Relaxed structures: Fm-3m Li2Te(110) on Fm-3m BaS(100)

2 cells of Li2Te(110) on 3 of BaS(100), with [1-10] along [011]; the film is strained by +4.5% and −1.5% in the plane and −0.9% along its normal. The learned potential PET-MAD placed the film on the substrate, for up to three pairs of terminations. DFT then relaxed up to 6 Å on each side of the interface, with the rest of the substrate held and the rest of the film rigid, and the same atoms of each slab alone.

The interface (18 Ba, 32 Li, 18 S and 16 Te atoms), relaxed in r2SCAN+rVV10:
84
Lattice="4.517 0 0 0 13.551 0 0 0 48" pbc="T T F"
S 0.002 0.002 6.757
Ba 2.262 2.259 6.751
S 0.002 4.519 6.757
Ba 2.262 6.776 6.751
S 0.002 9.036 6.757
Ba 2.262 11.293 6.751
Ba 0.004 0.004 9.891
S 2.26 2.264 9.883
Ba 0.004 4.521 9.891
S 2.26 6.781 9.883
Ba 0.004 9.038 9.891
S 2.26 11.298 9.883
S 0 0 13.1
Ba 2.259 2.259 13.1
S 0 4.517 13.1
Ba 2.259 6.776 13.1
S 0 9.034 13.1
Ba 2.259 11.293 13.1
Ba 0 0 16.294
S 2.259 2.259 16.294
Ba 0 4.517 16.294
S 2.259 6.776 16.294
Ba 0 9.034 16.294
S 2.259 11.293 16.294
S 4.515 0.037 19.453
Ba 2.256 2.263 19.491
S 4.515 4.489 19.453
Ba 2.256 6.815 19.496
S 4.515 9.039 19.513
Ba 2.256 11.262 19.498
Ba 4.513 4.546 22.6
S 2.255 6.857 22.587
S 2.255 11.23 22.591
Ba 4.513 13.543 22.603
Ba 4.513 9.042 22.809
S 2.255 2.269 23.072
Li 2.254 6.843 25.113
Li 2.254 11.262 25.122
Li 2.254 0.8 25.476
Li 2.255 3.764 25.482
Te 4.513 5.439 25.75
Te 4.513 12.677 25.755
Te 2.252 9.06 27.317
Li 4.511 7.393 27.661
Li 4.511 10.729 27.666
Te 2.252 2.286 27.824
Li 4.51 0.678 27.919
Li 4.51 3.894 27.921
Li 2.252 0.593 30.03
Li 2.252 3.981 30.03
Te 4.511 5.674 30.03
Li 2.252 7.368 30.03
Li 2.252 10.756 30.03
Te 4.511 12.45 30.03
Li 4.511 0.593 32.302
Te 2.252 2.287 32.302
Li 4.511 3.981 32.302
Li 4.511 7.368 32.302
Te 2.252 9.062 32.302
Li 4.511 10.756 32.302
Li 2.252 0.593 34.573
Li 2.252 3.981 34.573
Te 4.511 5.674 34.573
Li 2.252 7.368 34.573
Li 2.252 10.756 34.573
Te 4.511 12.45 34.573
Li 4.511 0.593 36.845
Te 2.252 2.287 36.845
Li 4.511 3.981 36.845
Li 4.511 7.368 36.845
Te 2.252 9.062 36.845
Li 4.511 10.756 36.845
Li 2.251 0.613 39.098
Li 2.255 3.96 39.1
Te 4.513 5.674 39.143
Li 2.251 7.388 39.098
Li 2.255 10.735 39.1
Te 4.513 12.449 39.143
Li 0.001 0.819 41.177
Li 0 3.75 41.176
Li 0.001 7.595 41.177
Li 0 10.526 41.176
Te 2.26 2.285 41.32
Te 2.26 9.061 41.32

The strained slab of Fm-3m Li2Te(110) alone (32 Li and 16 Te atoms), relaxed in r2SCAN+rVV10:
48
Lattice="4.517 0 0 0 13.551 0 0 0 28.8" pbc="T T F"
Te 4.514 5.679 6.516
Te 4.516 12.455 6.515
Li 2.256 0.373 6.674
Li 2.256 4.208 6.67
Li 2.254 7.145 6.671
Li 2.257 10.987 6.668
Li 4.512 0.581 8.737
Te 2.251 2.292 8.698
Li 4.506 4.006 8.743
Li 4.512 7.363 8.737
Te 2.25 9.068 8.697
Li 4.511 10.78 8.741
Li 2.248 0.598 10.995
Li 2.248 3.985 10.995
Te 4.506 5.679 10.995
Li 2.248 7.373 10.995
Li 2.248 10.761 10.995
Te 4.506 12.455 10.995
Li 4.506 0.598 13.266
Te 2.248 2.292 13.266
Li 4.506 3.985 13.266
Li 4.506 7.373 13.266
Te 2.248 9.067 13.266
Li 4.506 10.761 13.266
Li 2.248 0.598 15.538
Li 2.248 3.985 15.538
Te 4.506 5.679 15.538
Li 2.248 7.373 15.538
Li 2.248 10.761 15.538
Te 4.506 12.455 15.538
Li 4.506 0.598 17.809
Te 2.248 2.292 17.809
Li 4.506 3.985 17.809
Li 4.506 7.373 17.809
Te 2.248 9.067 17.809
Li 4.506 10.761 17.809
Li 2.247 0.617 20.062
Li 2.251 3.964 20.064
Te 4.508 5.679 20.107
Li 2.247 7.393 20.062
Li 2.251 10.74 20.064
Te 4.508 12.454 20.107
Li 4.514 0.824 22.142
Li 4.512 3.755 22.14
Li 4.514 7.599 22.142
Li 4.512 10.531 22.14
Te 2.255 2.29 22.285
Te 2.255 9.066 22.285
